Relaxed surfaces of NiAgFe9F30 (P-1)

Miller indices refer to the conventional cell with roughly a = 10.1 Å, b = 7.5 Å, c = 7.4 Å, alpha = 90.0°, beta = 91.0°, gamma = 90.0°. A slab's termination, or an adsorbate's site, needn't be the most stable one. Unless it was free, the lattice is the bulk crystal's, which may come from another functional.

A (001) slab (2 Ag, 60 F, 18 Fe and 2 Ni atoms, net moment 6 μB), relaxed in r2SCAN+U with the first 33 atoms held:
82
Lattice="7.4934 0 0 0.0223 10.0901 0 0 0 29.1812" pbc="T T F"
F 3.416 8.676 12.173
F 3.441 1.311 12.305
F 5.627 2.943 12.325
F 0.316 8.724 12.327
F 1.876 6.444 12.428
F 0.261 1.259 12.454
Fe 0.007 3.146 12.748
Fe 3.749 3.157 12.749
Fe 3.753 6.863 12.689
Fe 7.503 6.872 12.682
F 5.627 7.249 12.986
F 4.076 5.015 13.146
F 7.183 5.015 13.14
F 1.875 3.38 13.187
F 0.365 7.332 14.542
F 3.402 7.278 14.544
F 7.148 2.634 14.592
F 4.112 2.687 14.59
Ag 7.515 10.028 14.567
F 5.639 6.586 15.947
F 0.33 4.951 15.993
F 3.437 4.951 15.988
F 1.887 2.717 16.148
Fe 3.761 3.103 16.445
Fe 3.765 6.809 16.385
Fe 7.506 6.819 16.386
Fe 0.011 3.094 16.452
F 5.637 3.522 16.706
F 7.252 8.707 16.68
F 7.198 1.241 16.807
F 1.887 7.023 16.809
F 4.072 8.655 16.829
F 4.097 1.29 16.961
F 4.153 2.782 7.214
F 0.206 5.103 8.44
F 5.588 6.848 8.355
F 3.513 5.119 8.498
F 1.809 2.972 8.631
F 1.909 7.15 8.781
Fe 3.778 3.17 8.913
Fe 7.454 6.935 9.011
Fe 3.8 6.881 9.054
Fe 0.038 3.287 9.195
F 5.683 3.669 9.243
F 7.284 8.749 9.34
F 3.974 8.718 9.409
F 7.204 1.491 9.513
F 4.056 1.377 9.558
F 1.893 0.047 10.444
F 3.429 3.595 10.85
F 4.12 6.401 10.819
F 7.155 6.442 10.81
Fe 3.726 0.02 10.879
Ni 7.485 0.002 10.865
F 0.464 3.723 10.95
F 5.593 9.975 11.255
F 1.978 10.058 17.717
F 4.06 6.339 18.216
F 7.176 6.35 18.204
Ni 0.059 9.957 18.193
F 0.295 3.409 18.343
F 3.327 3.588 18.254
Fe 3.78 9.943 18.28
F 5.627 9.943 18.696
F 0.389 8.535 19.485
F 3.398 8.58 19.547
F 0.416 1.161 19.624
F 3.472 1.236 19.709
F 1.873 6.245 19.848
F 5.582 2.778 19.972
Fe 3.708 3.101 20.009
Fe 0.036 6.736 20.14
Fe 3.722 6.768 20.202
Fe 0.032 2.939 20.278
F 5.639 7.029 20.261
F 4.057 4.826 20.626
F 7.274 4.817 20.646
F 1.952 3.164 20.71
Ag 0.103 9.819 21.624
F 0.234 7.632 21.8
F 7.293 1.954 21.882
F 3.436 7.229 21.9

A (100) slab (2 Ag, 60 F, 18 Fe and 2 Ni atoms, net moment 6 μB), relaxed in r2SCAN+U:
82
Lattice="7.3907 0 0 -0.0021 7.4934 0 0 0 34.594" pbc="T T F"
F 2.149 4.048 7.042
F 4.735 0.405 7.402
F 7.146 3.955 8.439
F 1.648 1.766 8.474
F 7.285 7.248 8.631
Fe 1.711 3.738 8.728
F 5.083 5.59 8.833
Fe 5.388 0.032 9.016
Fe 1.687 0.042 9.208
F 1.932 5.668 9.178
F 3.592 3.454 9.321
Fe 5.454 3.792 9.28
F 5.776 1.93 9.382
F 3.529 0.215 9.765
F 1.131 3.46 10.647
F 1.291 0.415 10.968
F 5.765 7.253 10.962
F 5.841 4.129 11.068
Fe 0.047 3.761 12.231
F 0.431 5.613 12.162
Ni 7.277 0.015 12.285
Ag 3.705 7.476 12.286
F 6.898 1.95 12.354
F 1.513 0.256 13.534
F 1.467 3.461 13.538
F 5.863 7.171 13.63
F 6.139 4.132 13.681
F 3.687 4.112 15
F 3.653 7.154 14.95
F 5.232 1.89 15.071
F 1.394 5.619 15.201
Fe 1.798 0.005 15.412
Fe 1.837 3.749 15.426
Fe 5.502 0.013 15.475
Fe 5.539 3.767 15.454
F 2.25 1.873 15.643
F 7.356 0.381 15.834
F 7.387 3.375 15.885
F 5.758 5.642 15.912
F 5.024 0.344 17.314
F 5.039 3.439 17.299
F 2.18 4.076 17.295
F 2.195 7.172 17.28
F 1.461 1.874 18.682
F 7.223 4.141 18.709
F 7.253 7.135 18.76
F 4.969 5.643 18.951
Fe 1.719 0.009 19.119
Fe 1.68 3.749 19.14
Fe 5.423 0.017 19.182
Fe 5.382 3.767 19.168
F 5.825 1.897 19.393
F 1.987 5.625 19.523
F 3.565 0.362 19.644
F 3.532 3.404 19.594
F 1.08 3.384 20.913
F 1.356 0.345 20.964
F 5.752 4.055 21.056
F 5.706 7.26 21.06
F 0.321 5.566 22.24
Ag 3.514 0.04 22.308
Ni 7.335 0.007 22.309
F 6.788 1.903 22.432
Fe 7.172 3.755 22.363
F 1.378 3.387 23.526
F 1.454 0.263 23.632
F 5.928 7.101 23.626
F 6.088 4.056 23.948
F 3.69 7.301 24.829
F 1.443 5.585 25.212
Fe 1.765 3.724 25.314
F 3.627 4.061 25.273
F 5.287 1.848 25.416
Fe 5.532 7.474 25.386
Fe 1.831 7.484 25.578
F 2.136 1.926 25.761
Fe 5.508 3.777 25.866
F 7.324 0.268 25.963
F 5.571 5.75 26.12
F 0.073 3.56 26.155
F 2.484 7.111 27.192
F 5.07 3.468 27.552

A (001) slab (2 Ag, 60 F, 18 Fe and 2 Ni atoms, net moment 5.9 μB), relaxed in r2SCAN+U with the first 30 atoms held:
82
Lattice="7.4934 0 0 0.0223 10.0901 0 0 0 27.8237" pbc="T T F"
F 5.607 10.025 11.364
F 3.416 8.676 12.221
F 3.441 1.311 12.352
F 5.627 2.943 12.372
F 0.316 8.724 12.374
F 0.261 1.259 12.501
F 1.876 6.444 12.475
Fe 3.753 6.863 12.736
Fe 7.503 6.872 12.729
Fe 0.007 3.146 12.795
Fe 3.749 3.157 12.796
F 5.627 7.249 13.033
F 1.875 3.38 13.234
F 4.076 5.015 13.193
F 7.183 5.015 13.188
F 7.148 2.634 14.639
F 4.112 2.687 14.637
F 0.365 7.332 14.59
F 3.402 7.278 14.592
Ag 7.515 10.028 14.614
F 0.33 4.951 16.041
F 3.437 4.951 16.036
F 5.639 6.586 15.994
F 1.887 2.717 16.195
Fe 3.765 6.809 16.432
Fe 7.506 6.819 16.433
Fe 0.011 3.094 16.499
Fe 3.761 3.103 16.492
F 7.252 8.707 16.727
F 5.637 3.522 16.753
F 4.113 2.733 7.294
F 3.383 7.442 7.267
F 7.317 2.105 7.4
F 0.24 8.081 7.354
Ag 7.473 0.044 7.567
F 0.301 5.08 8.535
F 5.663 6.721 8.626
F 3.438 5.077 8.693
F 1.884 2.848 8.892
Fe 3.736 6.947 8.943
Fe 0.031 3.199 9.044
Fe 3.808 3.211 8.985
Fe 7.506 6.963 8.983
F 5.702 3.639 9.315
F 1.839 7.158 9.47
F 4.077 8.788 9.51
F 7.142 8.833 9.568
F 4.114 1.406 9.658
F 7.182 1.374 9.689
F 1.885 0.046 10.495
F 4.094 6.499 10.898
F 7.166 6.522 10.885
Fe 3.771 10.089 10.885
Ni 7.489 0 10.988
F 0.356 3.572 10.971
F 3.451 3.607 10.983
F 1.87 6.992 16.945
F 3.999 8.682 16.943
F 7.179 1.292 16.989
F 4.062 1.358 17.206
F 1.879 0.008 18.024
F 4.174 6.345 18.262
F 7.127 6.262 18.292
Ni 7.472 9.945 18.346
F 0.375 3.545 18.386
F 3.357 3.628 18.388
Fe 3.738 9.925 18.404
F 5.577 9.885 18.803
F 0.251 8.498 19.69
F 3.415 8.589 19.759
F 0.149 1.217 19.902
F 3.495 1.253 19.901
Fe 7.495 3.033 20.126
Fe 3.647 3.103 20.14
Fe 7.415 6.713 20.08
Fe 3.712 6.714 20.175
F 5.575 2.852 20.335
F 1.708 6.483 20.606
F 7.232 4.816 20.722
F 1.808 3.116 20.822
F 5.708 6.971 20.772
F 3.874 4.825 20.872

A (001) slab (2 Ag, 60 F, 18 Fe and 2 Ni atoms, net moment 5 μB), relaxed in r2SCAN+U with the first 30 atoms held:
82
Lattice="7.4934 0 0 0.0223 10.0901 0 0 0 27.8237" pbc="T T F"
F 5.607 10.025 11.364
F 3.416 8.676 12.221
F 3.441 1.311 12.352
F 5.627 2.943 12.372
F 0.316 8.724 12.374
F 0.261 1.259 12.501
F 1.876 6.444 12.475
Fe 3.753 6.863 12.736
Fe 7.503 6.872 12.729
Fe 0.007 3.146 12.795
Fe 3.749 3.157 12.796
F 5.627 7.249 13.033
F 1.875 3.38 13.234
F 4.076 5.015 13.193
F 7.183 5.015 13.188
F 7.148 2.634 14.639
F 4.112 2.687 14.637
F 0.365 7.332 14.59
F 3.402 7.278 14.592
Ag 7.515 10.028 14.614
F 0.33 4.951 16.041
F 3.437 4.951 16.036
F 5.639 6.586 15.994
F 1.887 2.717 16.195
Fe 3.765 6.809 16.432
Fe 7.506 6.819 16.433
Fe 0.011 3.094 16.499
Fe 3.761 3.103 16.492
F 7.252 8.707 16.727
F 5.637 3.522 16.753
F 4.107 2.751 7.309
F 3.398 7.436 7.281
F 7.321 2.126 7.395
F 0.241 8.07 7.356
Ag 7.478 0.05 7.567
F 0.3 5.08 8.536
F 5.659 6.715 8.632
F 3.438 5.079 8.69
F 1.891 2.85 8.895
Fe 0.031 3.198 9.041
Fe 3.807 3.214 9.004
Fe 3.74 6.946 8.957
Fe 7.507 6.967 8.982
F 5.697 3.641 9.316
F 1.846 7.153 9.47
F 4.075 8.785 9.511
F 7.143 8.824 9.573
F 4.118 1.407 9.654
F 7.182 1.376 9.682
F 1.891 0.048 10.493
Fe 3.751 0.001 10.89
F 4.096 6.495 10.892
F 7.17 6.517 10.885
Ni 7.492 0.001 10.988
F 0.356 3.571 10.968
F 3.452 3.611 10.973
F 7.212 1.277 16.964
F 1.876 6.985 16.956
F 4.046 8.632 16.997
F 4.076 1.312 17.139
F 1.94 10.004 18.012
F 4.167 6.274 18.28
F 7.103 6.298 18.287
Ni 7.51 9.949 18.342
F 0.346 3.571 18.382
F 3.371 3.569 18.357
Fe 3.778 9.963 18.415
F 5.619 9.881 18.797
F 0.27 8.512 19.735
F 0.235 1.224 19.836
F 3.505 8.539 19.778
F 3.532 1.196 19.883
Fe 0.063 3.041 20.143
Fe 3.785 6.688 20.108
Fe 7.457 6.72 20.062
Fe 3.715 3.076 20.194
F 5.699 2.85 20.478
F 1.818 6.51 20.456
F 7.297 4.897 20.709
F 5.693 7.003 20.702
F 3.936 4.901 20.842
F 1.798 3.14 20.884

A (010) slab (2 Ag, 60 F, 18 Fe and 2 Ni atoms, net moment 5.6 μB), relaxed in r2SCAN+U with the first 36 atoms held:
82
Lattice="7.3907 0 0 0.1697 10.0887 0 0 0 29.3973" pbc="T T F"
F 7.409 3.568 12.449
F 2.353 5.037 12.51
F 3.844 7.394 12.481
F 6.083 8.748 12.534
F 5.83 1.286 12.572
Ni 0 0 12.831
Ag 3.695 0 12.831
Fe 1.864 3.188 12.826
Fe 5.568 3.177 12.83
Fe 1.992 6.911 12.832
Fe 5.697 6.901 12.836
F 1.477 1.34 13.128
F 1.73 8.803 13.09
F 3.716 2.695 13.181
F 5.207 5.052 13.152
F 0.152 6.52 13.213
F 5.987 2.963 14.704
F 1.617 3.616 14.693
F 2.427 6.666 14.699
F 5.398 7.28 14.713
F 7.114 10.027 14.739
F 1.324 1.385 16.228
F 3.718 2.742 16.217
F 0.145 6.446 16.21
F 5.201 5.045 16.258
F 1.579 8.747 16.27
Fe 1.87 3.188 16.569
Fe 5.566 3.18 16.582
Fe 1.992 6.893 16.573
Fe 5.688 6.884 16.586
Fe 7.559 10.08 16.578
F 5.979 1.326 16.886
F 7.413 3.626 16.945
F 2.357 5.027 16.897
F 3.84 7.33 16.938
F 6.235 8.687 16.927
F 5.386 7.303 7.239
F 1.56 3.609 7.251
F 7.223 10.064 7.304
F 3.815 2.781 8.692
F 5.318 4.997 8.69
F 0.234 6.43 8.668
F 1.649 8.686 8.764
F 1.433 1.329 8.877
Fe 1.895 3.184 8.94
Fe 5.72 6.931 8.933
Fe 0.215 10.072 9.029
Fe 5.571 3.22 9.223
Fe 1.978 6.891 9.21
F 6.017 1.39 9.313
F 2.406 5.062 9.371
F 3.819 7.263 9.415
F 7.408 3.595 9.475
F 6.322 8.677 9.494
F 0.43 0.044 10.931
F 2.176 2.882 10.974
F 5.065 3.462 11.022
F 5.913 6.484 10.983
F 1.497 7.145 11.016
F 0.435 0.078 18.446
F 2.183 2.68 18.434
F 6.037 6.45 18.449
F 5.148 3.378 18.519
F 1.644 7.075 18.526
F 7.399 3.629 19.965
F 3.912 7.481 19.995
F 5.767 1.213 20.119
Fe 1.825 3.171 20.182
F 2.288 4.988 20.217
Fe 5.73 6.851 20.241
Ni 7.359 0.041 20.298
Ag 3.835 10.066 20.293
Fe 5.532 3.174 20.447
Fe 2.017 6.964 20.464
F 6.12 8.73 20.493
F 1.688 8.926 20.608
F 3.6 2.694 20.75
F 5.166 5.11 20.729
F 1.267 1.471 20.824
F 0.133 6.569 20.835
F 6.006 2.915 22.152
F 2.556 6.843 22.165

A (01-2) slab (4 Ag, 120 F, 36 Fe and 4 Ni atoms, net moment 12 μB), relaxed in r2SCAN+U with the first 62 atoms held:
164
Lattice="10.0902 0 0 0.0912 16.708 0 0 0 27.1046" pbc="T T F"
F 7.269 2.06 11.173
F 3.61 10.394 11.23
F 10.126 11.926 11.447
F 8.797 14.373 11.386
F 6.673 16.14 11.441
F 2.922 7.758 11.508
F 1.332 14.35 11.517
F 4.998 6.005 11.553
F 7.229 7.474 12.105
F 3.609 15.8 12.119
F 4.942 1.385 12.45
F 8.65 9.819 12.355
F 7.317 4.784 12.514
F 1.285 9.724 12.455
F 3.535 13.08 12.56
Fe 3.095 0.889 12.714
Fe 6.801 0.919 12.662
Ag 10.011 5.087 12.691
Fe 3.132 9.255 12.719
Fe 6.838 9.286 12.667
Ni 10.057 13.441 12.691
F 6.489 13.802 12.822
F 8.648 0.451 12.927
F 2.616 5.39 12.867
F 4.991 8.79 12.932
F 1.283 0.356 13.026
F 2.704 2.7 13.276
F 6.415 11.083 13.263
F 4.935 4.169 13.828
F 7.01 2.416 13.874
F 3.351 10.743 13.941
F 8.692 12.532 13.864
F 9.988 14.956 13.934
F 1.227 12.51 13.995
F 2.663 8.114 14.209
F 6.414 16.489 14.152
Fe 9.958 0.094 14.348
Fe 6.803 4.284 14.323
Fe 6.839 12.646 14.316
Fe 3.078 4.249 14.379
Fe 3.113 12.611 14.373
F 3.502 0.407 14.544
F 7.253 8.781 14.487
F 8.69 4.386 14.7
F 10.018 1.939 14.762
F 1.224 4.363 14.831
F 6.565 6.153 14.755
F 2.906 14.479 14.822
F 4.981 12.726 14.867
F 3.501 5.812 15.433
F 7.212 14.195 15.419
F 8.633 16.54 15.669
F 4.925 8.106 15.764
F 7.3 11.505 15.828
F 1.269 16.445 15.769
F 3.427 3.093 15.874
Ni 9.949 3.454 16.005
Fe 3.078 7.61 16.028
Fe 6.784 7.64 15.976
Ag 9.995 11.808 16.005
Fe 3.115 15.976 16.034
Fe 6.821 16.006 15.981
F 7.204 6.952 6.078
F 2.767 15.217 6.244
F 7.285 15.69 6.259
F 0.215 2.476 6.744
F 4.864 7.6 7.175
F 6.492 3.088 7.547
Fe 6.906 7.661 7.656
F 3 9.872 7.673
Fe 2.7 16.116 7.748
Fe 6.611 15.955 7.84
F 4.772 15.96 7.93
F 2.94 1.248 8.022
F 6.674 9.502 7.998
F 7.42 12.184 7.996
F 10.082 5.247 8.135
Fe 3.316 7.958 8.126
F 0.87 16.317 8.07
Fe 0.331 3.427 8.219
F 2.348 3.816 8.168
F 1.505 7.603 8.229
F 8.683 7.657 8.297
F 7.173 0.737 8.737
F 5.039 11.396 9.037
F 8.729 3.055 9.095
Fe 6.842 2.649 9.238
F 3.548 6.342 9.211
Fe 6.964 10.989 9.239
F 7.31 14.788 9.154
Fe 3.039 2.569 9.443
Ni 10.09 6.774 9.361
F 6.398 6.916 9.368
Fe 3.303 10.755 9.395
F 4.918 2.203 9.512
F 4.142 8.884 9.509
F 2.768 15.262 9.479
F 8.784 10.396 9.614
F 1.067 2.487 9.736
F 1.463 10.316 9.744
F 2.875 12.616 9.891
Ag 9.997 15.594 9.873
F 6.439 4.366 10.012
F 5.036 14.178 10.504
F 8.728 5.845 10.585
F 7.091 12.398 10.645
F 3.346 4.006 10.692
F 1.257 5.755 10.65
F 10.098 8.222 10.675
F 6.482 9.806 10.844
F 2.83 1.255 10.873
Fe 3.144 5.894 11.021
Fe 6.86 5.948 10.963
Fe 10.064 10.082 11.003
Fe 3.176 14.196 11.017
Fe 6.895 14.238 10.998
F 6.384 3.821 16.202
F 2.807 12.211 16.299
F 4.962 15.456 16.348
F 8.636 7.124 16.409
F 3.063 9.407 16.489
F 6.289 1.063 16.627
F 1.318 7.217 16.673
F 1.145 2.421 17.076
F 8.537 2.707 17.11
F 1.161 10.495 17.139
F 7.136 9.106 17.16
F 4.979 10.746 17.341
F 3.259 0.635 17.353
F 10.065 5.013 17.355
F 2.383 14.792 17.482
F 6.223 6.646 17.642
Fe 2.961 2.491 17.697
Fe 6.717 2.602 17.726
Fe 3.104 10.884 17.671
Fe 9.89 6.827 17.836
Fe 6.885 10.922 17.766
F 2.791 4.494 17.938
F 3.585 7.281 17.941
F 7.099 15.533 17.891
F 8.806 11.185 18.138
F 6.501 12.86 18.075
F 4.818 2.667 18.236
F 9.961 8.578 18.623
Ni 0.395 10.48 18.863
F 3.648 12.323 18.886
F 1.092 12.487 18.89
Ag 9.861 1.894 19.036
F 6.872 4.187 18.963
Fe 3.006 5.923 19.022
Fe 6.17 14.394 19.05
F 7.514 1.619 19.104
F 8.517 6.359 19.088
Fe 2.486 13.821 19.087
F 2.319 10.054 19.23
F 4.358 14.723 19.247
F 2.137 2.293 19.363
Fe 6.652 5.993 19.368
F 1.28 6.387 19.391
F 6.588 10.499 19.48
F 4.616 5.61 19.823
F 1.887 14.665 20.511
F 6.96 14.382 20.613
F 6.647 6.758 20.953
